Relaxed structures from a DFT study of interstitial C at the (101) twin boundary in C54 TiSi2

They can include metastable forms and reference structures, such as a clean host or a free molecule. Learned potentials proposed many of the starting structures, and made any amorphous part.

A periodic cell (1 C, 112 Si and 56 Ti atoms), relaxed in r2SCAN with the first 20 atoms held:
169
Lattice="8.228 4.885 0 -8.228 4.885 0 0 0 28.9399" pbc="T T T"
Si 2.457 2.661 0
Ti -3.067 2.868 0
Si -0.41 2.869 0
Si -6.571 5.103 0
Si 1.657 5.103 0
Si -3.704 5.312 0
Ti -1.047 5.31 0
Si 4.524 5.312 0
Ti 7.181 5.31 0
Si 2.457 7.546 0
Ti -3.067 7.753 0
Si -0.41 7.754 0
Ti 1.037 1.695 1.979
Ti -5.151 4.137 1.979
Ti 3.077 4.137 1.979
Ti 1.037 6.58 1.979
Ti 1.037 1.695 26.961
Ti -5.151 4.137 26.961
Ti 3.077 4.137 26.961
Ti 1.037 6.58 26.961
Si 0.291 4.133 2.037
Si -4.406 6.575 2.036
Si 3.822 6.575 2.036
Si 0.29 9.018 2.037
Si -1.761 1.701 2.067
Si -2.355 4.144 2.067
Si 5.874 4.144 2.066
Si -1.761 6.586 2.066
Si -0.309 0.53 4.125
Si 1.759 2.944 4.094
Si -3.81 2.972 4.127
Ti -1.031 2.972 4.13
Si 4.42 2.972 4.125
Si -5.878 5.388 4.094
Ti -3.088 5.414 4.13
Si -0.31 5.417 4.125
Si 2.35 5.388 4.093
Ti 5.139 5.413 4.126
Si 1.758 7.831 4.095
Ti -1.031 7.856 4.128
Si -2.363 1.808 6.197
Si 0.309 1.785 6.193
Si -4.428 4.228 6.193
Si -1.759 4.249 6.203
Ti 1.019 4.226 6.169
Si 3.792 4.226 6.184
Si 6.469 4.25 6.199
Ti -5.146 6.665 6.178
Si -2.364 6.693 6.202
Si 0.307 6.673 6.189
Ti 3.084 6.672 6.174
Ti 1.024 9.115 6.175
Si 1.756 5.486 8.24
Si 4.428 5.501 8.237
Ti -1.035 0.629 8.284
Si 2.349 3.045 8.251
Ti -3.09 3.065 8.28
Si -0.313 3.07 8.259
Ti 5.132 3.065 8.286
Si -6.483 5.493 8.268
Si -3.816 5.503 8.268
Ti -1.037 5.516 8.291
Si 2.349 7.945 8.262
Si -0.318 7.956 8.252
Si 0.284 4.328 10.337
Ti 3.074 4.311 10.318
Si -2.359 4.38 10.341
Si 3.751 6.738 10.273
Si -4.419 6.769 10.337
Ti 1.001 6.752 10.29
Si 0.283 9.213 10.33
Si -1.746 1.922 10.355
Ti 1.036 1.887 10.357
Ti -5.161 4.321 10.397
Si 5.863 4.369 10.355
Si -1.784 6.814 10.37
Si -3.651 3.058 12.184
Si -0.241 0.749 12.428
Si 4.363 3.195 12.441
Si 1.708 3.29 12.396
Si -0.337 5.645 12.441
Si 2.41 5.609 12.372
Si -5.877 5.833 12.435
Si 1.521 7.844 12.381
Ti -1.045 3.194 12.484
Ti -3.14 5.612 12.485
Ti 5.16 5.605 12.478
Ti -1.074 8.099 12.473
C -5.179 4.017 12.815
Ti -7.12 4.489 14.431
Ti 3.059 7 14.405
Si 0.4 2.048 14.488
Ti 3.059 2.136 14.509
Si -2.487 2.261 14.458
Ti 1.034 4.504 14.484
Si 3.714 4.54 14.486
Si -1.703 4.671 14.479
Si 6.577 4.69 14.479
Si 0.369 6.928 14.512
Si -2.457 7.131 14.468
Si -4.516 4.597 14.609
Si -0.279 0.786 16.522
Si -3.797 3.229 16.537
Ti -1.038 3.224 16.464
Si 4.406 3.252 16.524
Ti -3.048 5.697 16.49
Si -0.277 5.659 16.544
Si 2.365 5.695 16.525
Ti 5.168 5.681 16.463
Ti -1.026 8.11 16.462
Si 1.77 8.133 16.539
Si 1.754 3.252 16.563
Si -5.875 5.709 16.563
Ti 1.032 1.944 18.612
Si -1.75 1.968 18.578
Ti -5.139 4.393 18.6
Si -2.341 4.414 18.583
Si 0.315 4.386 18.622
Ti 3.089 4.399 18.606
Si 5.878 4.415 18.577
Si -4.412 6.835 18.613
Ti 1.041 6.833 18.6
Si 3.812 6.829 18.613
Si -1.749 6.862 18.587
Si 0.311 9.267 18.613
Ti -1.023 0.672 20.655
Ti -3.078 3.117 20.655
Si -0.304 3.112 20.681
Si 2.369 3.101 20.681
Ti 5.149 3.119 20.655
Si -6.47 5.543 20.684
Si 1.757 5.545 20.683
Si -3.801 5.558 20.675
Ti -1.024 5.557 20.659
Si 4.428 5.558 20.676
Si -0.3 7.998 20.68
Si 2.369 7.986 20.68
Si -2.358 1.839 22.739
Si 0.314 1.822 22.749
Si -4.419 4.266 22.746
Si -1.749 4.282 22.74
Si 3.809 4.265 22.746
Si 6.48 4.283 22.739
Si -2.358 6.725 22.739
Si 0.314 6.708 22.749
Ti 1.032 4.264 22.767
Ti -5.139 6.706 22.768
Ti 3.089 6.707 22.767
Ti 1.034 9.148 22.768
Si -0.302 0.552 24.814
Si -3.808 2.995 24.814
Ti -1.029 2.992 24.812
Si 1.762 2.965 24.848
Si 4.419 2.995 24.814
Si -5.872 5.407 24.848
Ti -3.081 5.435 24.811
Si -0.301 5.436 24.815
Si 2.357 5.407 24.847
Ti 5.147 5.435 24.811
Si 1.762 7.85 24.848
Ti -1.029 7.877 24.812
Si -1.757 1.71 26.873
Si 0.289 4.137 26.903
Si -2.355 4.153 26.873
Si 5.873 4.152 26.873
Si -4.402 6.579 26.903
Si -1.757 6.595 26.873
Si 3.826 6.579 26.902
Si 0.289 9.022 26.903

A periodic cell (112 Si and 56 Ti atoms), relaxed in r2SCAN with the first 20 atoms held:
168
Lattice="8.228 4.885 0 -8.228 4.885 0 0 0 28.9399" pbc="T T T"
Si 2.457 2.661 0
Ti -3.067 2.868 0
Si -0.41 2.869 0
Si -6.571 5.103 0
Si 1.657 5.103 0
Si -3.704 5.312 0
Ti -1.047 5.31 0
Si 4.524 5.312 0
Ti 7.181 5.31 0
Si 2.457 7.546 0
Ti -3.067 7.753 0
Si -0.41 7.754 0
Ti 1.037 1.695 1.979
Ti -5.151 4.137 1.979
Ti 3.077 4.137 1.979
Ti 1.037 6.58 1.979
Ti 1.037 1.695 26.961
Ti -5.151 4.137 26.961
Ti 3.077 4.137 26.961
Ti 1.037 6.58 26.961
Si 0.29 4.135 2.038
Si -4.404 6.577 2.038
Si 3.824 6.577 2.039
Si 0.29 9.02 2.038
Si -1.759 1.705 2.068
Si -2.355 4.147 2.068
Si 5.873 4.147 2.068
Si -1.759 6.59 2.068
Si -0.305 0.54 4.129
Si -3.808 2.983 4.129
Ti -1.03 2.98 4.131
Si 1.76 2.953 4.095
Si 4.419 2.983 4.129
Si -5.874 5.395 4.095
Ti -3.084 5.423 4.131
Si -0.305 5.425 4.129
Si 2.354 5.395 4.095
Ti 5.144 5.423 4.131
Si 1.76 7.838 4.095
Ti -1.03 7.865 4.131
Si -2.361 1.819 6.205
Si 0.311 1.802 6.198
Si -4.424 4.245 6.198
Ti 1.028 4.243 6.175
Si 3.804 4.245 6.198
Si -1.752 4.262 6.205
Si 6.476 4.262 6.205
Ti -5.141 6.685 6.175
Si -2.361 6.704 6.205
Si 0.311 6.687 6.198
Ti 3.087 6.685 6.175
Ti 1.028 9.128 6.175
Ti -1.026 0.645 8.291
Ti -3.086 3.087 8.291
Si -0.31 3.086 8.27
Si 2.362 3.069 8.261
Ti 5.142 3.088 8.291
Si -6.475 5.511 8.261
Si -3.803 5.528 8.269
Ti -1.027 5.53 8.291
Si 1.752 5.511 8.262
Si 4.425 5.529 8.269
Si -0.31 7.971 8.27
Si 2.362 7.954 8.262
Ti 1.031 1.908 10.337
Si 0.306 4.348 10.338
Ti -5.143 4.35 10.336
Ti 3.084 4.351 10.337
Si -4.419 6.791 10.338
Ti 1.03 6.793 10.337
Si 3.809 6.79 10.338
Si 0.307 9.233 10.338
Si -1.759 1.935 10.37
Si -2.353 4.377 10.371
Si 5.875 4.378 10.37
Si -1.76 6.82 10.371
Si -0.289 0.753 12.429
Si -3.824 3.195 12.429
Si 1.76 3.183 12.401
Si 4.404 3.195 12.429
Si -5.873 5.626 12.401
Si -0.289 5.638 12.431
Si 2.355 5.626 12.401
Si 1.761 8.068 12.401
Ti -1.037 3.193 12.485
Ti -3.076 5.636 12.485
Ti 5.152 5.635 12.485
Ti -1.037 8.078 12.486
Si 0.408 2.019 14.47
Ti 3.069 2.02 14.47
Si -2.453 2.222 14.47
Ti -7.181 4.463 14.47
Si -4.52 4.462 14.47
Ti 1.046 4.463 14.47
Si 3.706 4.462 14.47
Si -1.66 4.665 14.47
Si 6.571 4.666 14.47
Si 0.409 6.904 14.47
Ti 3.07 6.906 14.47
Si -2.452 7.108 14.47
Si -0.289 0.753 16.51
Si -3.823 3.195 16.51
Ti -1.037 3.193 16.455
Si 1.759 3.184 16.538
Si 4.405 3.195 16.51
Si -5.872 5.626 16.539
Ti -3.076 5.636 16.455
Si -0.29 5.637 16.509
Si 2.356 5.626 16.538
Ti 5.152 5.635 16.455
Ti -1.037 8.078 16.454
Si 1.76 8.069 16.538
Si -1.759 1.934 18.569
Ti 1.031 1.909 18.603
Si 0.306 4.349 18.601
Ti -5.143 4.351 18.603
Si -2.353 4.377 18.568
Ti 3.084 4.351 18.603
Si 5.875 4.377 18.569
Si -4.419 6.791 18.601
Si -1.76 6.819 18.568
Ti 1.03 6.794 18.602
Si 3.809 6.791 18.601
Si 0.307 9.234 18.601
Ti -1.027 0.645 20.648
Ti -3.086 3.087 20.649
Ti 5.142 3.088 20.648
Ti -1.027 5.53 20.648
Si -0.31 3.086 20.67
Si 2.363 3.07 20.678
Si -6.475 5.512 20.678
Si -3.803 5.528 20.67
Si 1.752 5.512 20.678
Si 4.425 5.528 20.67
Si -0.31 7.971 20.67
Si 2.362 7.954 20.678
Si -2.362 1.819 22.734
Si 0.311 1.803 22.742
Si -4.424 4.245 22.742
Si 3.804 4.245 22.742
Si -1.752 4.261 22.734
Si 6.476 4.261 22.734
Si -2.362 6.704 22.734
Si 0.311 6.688 22.742
Ti 1.028 4.243 22.765
Ti -5.141 6.686 22.765
Ti 3.087 6.686 22.765
Ti 1.028 9.128 22.765
Si -0.305 0.54 24.811
Si -3.808 2.982 24.811
Ti -1.03 2.98 24.809
Si 1.76 2.953 24.845
Si 4.42 2.982 24.811
Si -5.874 5.396 24.845
Ti -3.084 5.422 24.809
Si -0.305 5.425 24.81
Si 2.354 5.396 24.845
Ti 5.144 5.422 24.809
Si 1.76 7.838 24.845
Ti -1.03 7.865 24.809
Si -1.758 1.705 26.872
Si -2.356 4.147 26.872
Si 0.29 4.135 26.902
Si 5.872 4.147 26.872
Si -4.404 6.577 26.902
Si -1.758 6.59 26.872
Si 3.824 6.577 26.902
Si 0.29 9.02 26.902

A slab (112 Si and 56 Ti atoms), relaxed in r2SCAN with the first 20 atoms held:
168
Lattice="8.228 4.885 0 -8.228 4.885 0 0 0 39.89" pbc="T T F"
Ti 1.039 1.684 16.907
Ti -5.149 4.126 16.907
Ti 3.078 4.126 16.907
Ti 1.039 6.569 16.907
Si 2.454 2.659 18.899
Ti -3.07 2.854 18.903
Si -0.406 2.855 18.904
Si -6.564 5.102 18.899
Si 1.664 5.101 18.899
Si -3.704 5.297 18.904
Ti -1.041 5.296 18.903
Si 4.524 5.297 18.904
Ti 7.187 5.296 18.903
Si 2.454 7.544 18.899
Ti -3.07 7.739 18.903
Si -0.406 7.74 18.904
Ti 1.041 1.681 20.889
Ti -5.151 4.123 20.889
Ti 3.077 4.123 20.889
Ti 1.041 6.566 20.889
Si -5.649 5.585 6.355
Si -0.525 5.704 6.38
Si 2.741 6.171 6.446
Si 1.5 8.296 6.445
Si -0.33 0.77 6.492
Si -3.633 3.205 6.52
Ti -1.065 3.206 6.527
Ti -3.055 5.625 6.485
Ti 5.256 5.64 6.506
Ti -1.062 8.103 6.498
Si 4.587 3.208 6.569
Si 1.329 4.151 6.587
Ti 1.052 1.947 8.393
Ti -5.145 4.312 8.507
Ti 3.104 4.38 8.471
Si -4.457 6.785 8.482
Si -1.768 6.78 8.542
Ti 1.044 6.762 8.468
Si -1.734 1.895 8.569
Si -2.361 4.35 8.562
Si 5.911 4.338 8.57
Si 3.883 6.788 8.593
Si 0.306 9.249 8.55
Si 0.201 4.335 8.693
Ti -1.028 0.617 10.64
Ti -3.079 3.071 10.636
Si 2.378 3.103 10.587
Ti 5.148 3.065 10.622
Si -3.832 5.519 10.614
Ti -1.033 5.509 10.629
Si 1.763 5.537 10.612
Si -6.487 5.553 10.574
Si -0.293 7.947 10.629
Si 2.359 7.974 10.616
Si -0.297 3.044 10.684
Si 4.426 5.503 10.651
Si -2.361 1.795 12.706
Si 0.325 1.79 12.72
Si -4.42 4.242 12.692
Si -1.752 4.242 12.707
Ti 1.037 4.236 12.7
Si 3.802 4.235 12.7
Si 6.482 4.234 12.705
Ti -5.145 6.682 12.694
Si -2.371 6.685 12.701
Si 0.313 6.679 12.703
Ti 3.089 6.681 12.704
Ti 1.032 9.127 12.692
Si -0.305 0.518 14.772
Si 1.764 2.948 14.793
Si -3.81 2.967 14.766
Ti -1.029 2.961 14.774
Si 4.421 2.964 14.767
Si -5.87 5.389 14.788
Ti -3.082 5.405 14.773
Si -0.304 5.407 14.767
Si 2.357 5.389 14.791
Ti 5.145 5.405 14.773
Ti -1.03 7.845 14.774
Si 1.76 7.832 14.787
Si -1.757 1.69 16.837
Si -2.354 4.133 16.836
Si 5.874 4.132 16.836
Si -1.756 6.575 16.837
Si 0.293 4.123 16.862
Si -4.403 6.565 16.863
Si 3.825 6.566 16.862
Si 0.294 9.008 16.864
Si 0.291 4.121 20.943
Si -4.402 6.564 20.943
Si 3.827 6.564 20.943
Si 0.291 9.006 20.943
Si -1.756 1.691 20.973
Si -2.355 4.133 20.973
Si 5.874 4.133 20.973
Si -1.757 6.575 20.973
Si -0.306 0.525 23.038
Si 1.76 2.94 23.003
Si -3.807 2.969 23.038
Ti -1.03 2.967 23.039
Si 4.422 2.968 23.037
Si -5.871 5.383 23.004
Ti -3.081 5.409 23.04
Si -0.305 5.41 23.036
Si 2.357 5.382 23.004
Ti 5.146 5.409 23.038
Si 1.762 7.825 23.003
Ti -1.03 7.85 23.038
Si -2.361 1.806 25.114
Si 0.312 1.788 25.108
Si -4.418 4.233 25.109
Si -1.748 4.25 25.119
Ti 1.033 4.227 25.084
Si 3.806 4.231 25.108
Si 6.476 4.25 25.112
Ti -5.141 6.673 25.086
Si -2.363 6.692 25.119
Si 0.314 6.67 25.103
Ti 3.087 6.672 25.085
Ti 1.031 9.114 25.084
Ti -1.032 0.63 27.203
Ti -3.086 3.076 27.2
Si -0.309 3.072 27.18
Si 2.375 3.061 27.174
Ti 5.148 3.078 27.21
Si -6.473 5.504 27.167
Si -3.804 5.52 27.191
Ti -1.027 5.521 27.211
Si 1.75 5.496 27.169
Si 4.428 5.513 27.182
Si 2.365 7.942 27.168
Si -0.321 7.953 27.162
Ti -5.147 4.341 29.244
Ti 1.033 6.771 29.239
Si 3.805 6.773 29.235
Si 0.301 9.199 29.203
Si -1.759 1.93 29.283
Ti 1.039 1.893 29.251
Si 0.297 4.331 29.258
Ti 3.082 4.335 29.258
Si -2.356 4.367 29.28
Si 5.853 4.381 29.309
Si -4.392 6.789 29.272
Si -1.736 6.831 29.321
Si -0.196 0.725 31.191
Si -3.881 3.178 31.291
Si 1.772 3.167 31.341
Si -5.864 5.621 31.322
Si -0.302 5.639 31.335
Si 2.321 5.609 31.314
Si 1.738 8.051 31.314
Ti -1.04 3.154 31.425
Si 4.459 3.175 31.403
Ti -3.079 5.588 31.386
Ti 5.127 5.657 31.423
Ti -1.049 8.108 31.5
Si 3.644 4.479 33.319
Si 6.903 5.427 33.299
Ti 3.058 2.012 33.401
Si -2.738 2.569 33.439
Ti -7.159 4.478 33.358
Si -4.594 4.478 33.369
Ti 1.065 4.489 33.387
Si -1.494 4.693 33.444
Si 0.338 6.927 33.395
Ti 2.977 6.911 33.378
Si 0.53 2.091 33.505
Si -2.578 6.869 33.532

A slab (1 C, 112 Si and 56 Ti atoms), relaxed in r2SCAN with the first 20 atoms held:
169
Lattice="8.228 4.885 0 -8.228 4.885 0 0 0 39.89" pbc="T T F"
Ti 1.039 1.684 16.907
Ti -5.15 4.126 16.907
Ti 3.078 4.126 16.907
Ti 1.039 6.569 16.907
Si 2.454 2.659 18.899
Ti -3.07 2.854 18.903
Si -0.406 2.855 18.904
Si -6.565 5.101 18.899
Si 1.663 5.101 18.899
Si -3.705 5.297 18.904
Ti -1.041 5.296 18.903
Si 4.523 5.297 18.904
Ti 7.187 5.296 18.903
Si 2.454 7.544 18.899
Ti -3.07 7.739 18.903
Si -0.406 7.74 18.904
Ti 1.041 1.681 20.889
Ti -5.151 4.123 20.889
Ti 3.077 4.123 20.889
Ti 1.041 6.566 20.889
Si 4.643 3.264 6.381
Si 1.378 3.731 6.445
Si 2.618 5.858 6.447
Si 1.537 8.033 6.359
Si -3.777 3.215 6.493
Ti -1.137 3.2 6.506
Ti -3.045 5.652 6.527
Si -0.477 5.65 6.523
Ti 5.179 5.663 6.499
Ti -1.055 8.071 6.485
Si -0.47 0.768 6.57
Si 2.788 1.711 6.587
Ti -5.162 4.391 8.394
Ti 1.014 1.94 8.471
Ti 3.074 4.322 8.469
Si 5.885 4.341 8.543
Ti 1.034 6.757 8.508
Si 0.346 9.229 8.483
Si -1.792 1.899 8.57
Si -2.376 4.34 8.57
Si 0.235 4.347 8.593
Si -1.75 6.795 8.563
Si 3.812 6.808 8.551
Si -4.31 6.78 8.693
Ti -1.031 0.624 10.622
Ti -3.082 3.061 10.64
Si 2.354 3.096 10.613
Ti 5.151 3.068 10.629
Si -6.488 5.547 10.587
Ti -1.032 5.515 10.637
Si 1.758 5.533 10.617
Si 4.41 5.506 10.629
Si -0.278 7.963 10.616
Si 2.376 7.996 10.574
Si -0.309 3.063 10.651
Si -3.813 5.489 10.685
Si -2.364 1.793 12.705
Si 0.315 1.793 12.7
Si -4.435 4.233 12.72
Si -1.749 4.238 12.706
Ti 1.028 4.239 12.704
Si 3.805 4.238 12.703
Si 6.488 4.244 12.701
Ti -5.147 6.679 12.7
Si -2.358 6.686 12.707
Si 0.309 6.685 12.693
Ti 3.086 6.685 12.693
Ti 1.035 9.126 12.694
Si -0.303 0.523 14.767
Si 1.76 2.947 14.791
Si -3.806 2.962 14.772
Ti -1.028 2.963 14.773
Si 4.421 2.965 14.767
Si -5.874 5.391 14.793
Ti -3.082 5.405 14.774
Si -0.3 5.41 14.767
Si 2.358 5.39 14.787
Ti 5.147 5.403 14.774
Ti -1.029 7.849 14.773
Si 1.759 7.832 14.788
Si -1.757 1.69 16.836
Si -2.353 4.133 16.836
Si 5.874 4.133 16.837
Si -1.757 6.576 16.836
Si 0.292 4.124 16.862
Si -4.403 6.566 16.862
Si 3.824 6.565 16.864
Si 0.292 9.008 16.863
Si 0.291 4.121 20.943
Si -4.402 6.563 20.943
Si 3.826 6.563 20.944
Si 0.291 9.006 20.944
Si -1.756 1.69 20.972
Si -2.355 4.133 20.973
Si 5.873 4.132 20.972
Si -1.756 6.575 20.973
Si -0.306 0.524 23.038
Si 1.76 2.938 23.004
Si -3.805 2.967 23.038
Ti -1.03 2.965 23.038
Si 4.423 2.965 23.037
Si -5.871 5.381 23.004
Ti -3.08 5.407 23.04
Si -0.305 5.41 23.037
Si 2.356 5.381 23.003
Ti 5.146 5.406 23.037
Ti -1.03 7.85 23.039
Si 1.76 7.824 23.003
Si -2.36 1.807 25.111
Si 0.311 1.788 25.109
Si -4.421 4.229 25.108
Si -1.747 4.247 25.116
Ti 1.032 4.227 25.086
Si 3.802 4.225 25.104
Si 6.479 4.248 25.116
Ti -5.143 6.669 25.086
Si -2.363 6.692 25.12
Si 0.31 6.673 25.105
Ti 3.086 6.669 25.085
Ti 1.031 9.114 25.083
Ti -1.034 0.63 27.208
Ti -3.079 3.072 27.203
Si -0.307 3.069 27.183
Si 2.372 3.053 27.175
Ti 5.149 3.075 27.219
Si -6.479 5.502 27.168
Si -3.809 5.514 27.188
Ti -1.027 5.517 27.205
Si 1.751 5.496 27.168
Si 4.441 5.509 27.161
Si 2.358 7.941 27.165
Si -0.314 7.957 27.174
Si 0.306 4.334 29.248
Ti 1.034 6.781 29.239
Si 3.795 6.76 29.191
Si 0.285 9.211 29.245
Si -1.741 1.937 29.292
Ti 1.042 1.885 29.253
Ti -5.162 4.332 29.25
Ti 3.089 4.322 29.253
Si -2.352 4.378 29.294
Si 5.854 4.39 29.321
Si -4.394 6.771 29.283
Si -1.746 6.818 29.29
Si -3.914 3.171 31.185
Si -0.289 0.756 31.3
Si 1.798 3.154 31.315
Si -5.865 5.603 31.345
Si -0.257 5.629 31.334
Si 2.366 5.593 31.313
Si 1.735 8.042 31.326
Ti -1.002 3.194 31.394
Si 4.448 3.188 31.39
Ti -1.04 8.065 31.419
Ti -3.051 5.599 31.458
Ti 5.165 5.673 31.519
Si -2.812 2.888 33.31
Si 0.418 1.944 33.354
Ti 3.088 2.028 33.395
Ti -7.214 4.383 33.411
Ti 1.092 4.415 33.361
Si 3.717 4.457 33.412
Si 6.767 4.977 33.425
Ti 3.006 6.895 33.362
Si -4.672 4.494 33.467
Si -1.398 4.8 33.475
Si 0.432 6.843 33.48
Si -2.522 6.996 33.62
C -0.972 8.076 33.714

A slab (112 Si and 56 Ti atoms), relaxed in r2SCAN with the first 20 atoms held:
168
Lattice="8.228 4.885 0 -8.228 4.885 0 0 0 39.89" pbc="T T F"
Ti 1.039 1.684 16.907
Ti -5.15 4.126 16.907
Ti 3.078 4.126 16.907
Ti 1.039 6.569 16.907
Si 2.454 2.659 18.899
Ti -3.07 2.854 18.903
Si -0.406 2.855 18.904
Si -6.565 5.101 18.899
Si 1.663 5.101 18.899
Si -3.705 5.297 18.904
Ti -1.041 5.296 18.903
Si 4.523 5.297 18.904
Ti 7.187 5.296 18.903
Si 2.454 7.544 18.899
Ti -3.07 7.739 18.903
Si -0.406 7.74 18.904
Ti 1.041 1.681 20.889
Ti -5.151 4.123 20.889
Ti 3.077 4.123 20.889
Ti 1.041 6.566 20.889
Si 4.642 3.26 6.38
Si 1.377 3.728 6.446
Si 2.618 5.851 6.443
Si 1.535 8.022 6.353
Si -3.779 3.211 6.492
Ti -1.137 3.196 6.506
Ti -3.045 5.647 6.527
Si -0.475 5.648 6.52
Ti 5.179 5.658 6.498
Ti -1.056 8.067 6.485
Si -0.471 0.764 6.57
Si 2.788 1.707 6.588
Ti -5.163 4.388 8.393
Ti 1.013 1.937 8.471
Ti 3.074 4.319 8.468
Si 5.884 4.337 8.542
Ti 1.035 6.753 8.507
Si 3.811 6.805 8.55
Si 0.346 9.226 8.482
Si -1.794 1.895 8.57
Si -2.376 4.336 8.569
Si 0.235 4.345 8.594
Si -1.75 6.791 8.562
Si -4.311 6.776 8.694
Ti -1.031 0.621 10.622
Ti -3.083 3.059 10.64
Si 2.354 3.094 10.613
Ti 5.15 3.066 10.629
Si -6.488 5.545 10.587
Ti -1.031 5.513 10.637
Si 1.758 5.531 10.617
Si 4.41 5.503 10.628
Si -0.279 7.961 10.615
Si 2.376 7.994 10.574
Si -0.309 3.06 10.651
Si -3.814 5.486 10.684
Si -2.364 1.791 12.705
Si 0.315 1.792 12.7
Si -4.435 4.232 12.72
Si -1.75 4.236 12.706
Ti 1.028 4.237 12.704
Si 3.804 4.236 12.703
Si 6.488 4.242 12.701
Ti -5.147 6.677 12.7
Si -2.358 6.684 12.707
Si 0.309 6.684 12.693
Ti 3.086 6.684 12.693
Ti 1.035 9.124 12.694
Si -0.303 0.521 14.767
Si 1.76 2.946 14.791
Si -3.806 2.96 14.772
Ti -1.028 2.962 14.773
Si 4.421 2.964 14.767
Si -5.874 5.39 14.793
Ti -3.082 5.404 14.774
Si -0.3 5.409 14.766
Si 2.357 5.39 14.787
Ti 5.147 5.402 14.774
Ti -1.028 7.848 14.773
Si 1.759 7.831 14.787
Si -1.757 1.69 16.836
Si -2.353 4.133 16.837
Si 5.873 4.133 16.837
Si -1.757 6.575 16.836
Si 0.292 4.124 16.862
Si -4.404 6.565 16.862
Si 3.824 6.565 16.864
Si 0.292 9.008 16.863
Si 0.291 4.122 20.943
Si -4.401 6.564 20.943
Si 3.827 6.564 20.944
Si 0.291 9.007 20.943
Si -1.756 1.691 20.973
Si -2.354 4.133 20.973
Si 5.875 4.133 20.973
Si -1.757 6.576 20.972
Si -0.305 0.526 23.038
Si 1.761 2.94 23.003
Si -3.806 2.97 23.038
Ti -1.03 2.967 23.039
Si 4.422 2.969 23.037
Si -5.871 5.383 23.004
Ti -3.08 5.41 23.039
Si -0.304 5.411 23.036
Si 2.357 5.383 23.004
Ti 5.147 5.409 23.038
Si 1.762 7.826 23.003
Ti -1.029 7.851 23.038
Si -2.361 1.807 25.114
Si 0.313 1.79 25.108
Si -4.418 4.234 25.109
Ti 1.033 4.228 25.084
Si 3.807 4.232 25.108
Si -1.747 4.251 25.119
Si 6.476 4.251 25.112
Ti -5.141 6.674 25.085
Si -2.363 6.693 25.119
Si 0.314 6.671 25.102
Ti 3.088 6.673 25.085
Ti 1.032 9.115 25.084
Ti -1.031 0.632 27.202
Ti -3.085 3.078 27.2
Si -0.307 3.074 27.18
Si 2.376 3.063 27.173
Ti 5.149 3.079 27.21
Si -6.472 5.505 27.167
Si -3.803 5.522 27.191
Ti -1.026 5.523 27.211
Si 1.751 5.498 27.169
Si 4.429 5.515 27.182
Si 2.366 7.943 27.168
Si -0.32 7.955 27.162
Ti -5.146 4.343 29.243
Ti 1.034 6.773 29.239
Si 3.806 6.775 29.235
Si 0.302 9.201 29.203
Si -1.757 1.932 29.283
Ti 1.04 1.895 29.25
Si 0.298 4.333 29.257
Ti 3.083 4.336 29.257
Si -2.354 4.369 29.279
Si 5.854 4.383 29.308
Si -4.392 6.79 29.271
Si -1.736 6.833 29.321
Si -0.195 0.728 31.192
Si -3.879 3.181 31.29
Si 1.773 3.169 31.341
Si -5.863 5.623 31.321
Si -0.3 5.641 31.335
Si 2.322 5.612 31.313
Si 1.741 8.054 31.313
Ti -1.038 3.156 31.425
Si 4.46 3.177 31.402
Ti -3.078 5.591 31.386
Ti 5.129 5.659 31.422
Ti -1.048 8.11 31.499
Si 3.645 4.482 33.318
Si 6.903 5.428 33.298
Ti 3.059 2.015 33.4
Si -2.735 2.572 33.439
Ti -7.159 4.48 33.358
Si -4.591 4.481 33.368
Ti 1.068 4.492 33.386
Si -1.492 4.696 33.445
Si 0.343 6.93 33.394
Ti 2.98 6.914 33.377
Si 0.529 2.093 33.506
Si -2.577 6.87 33.531
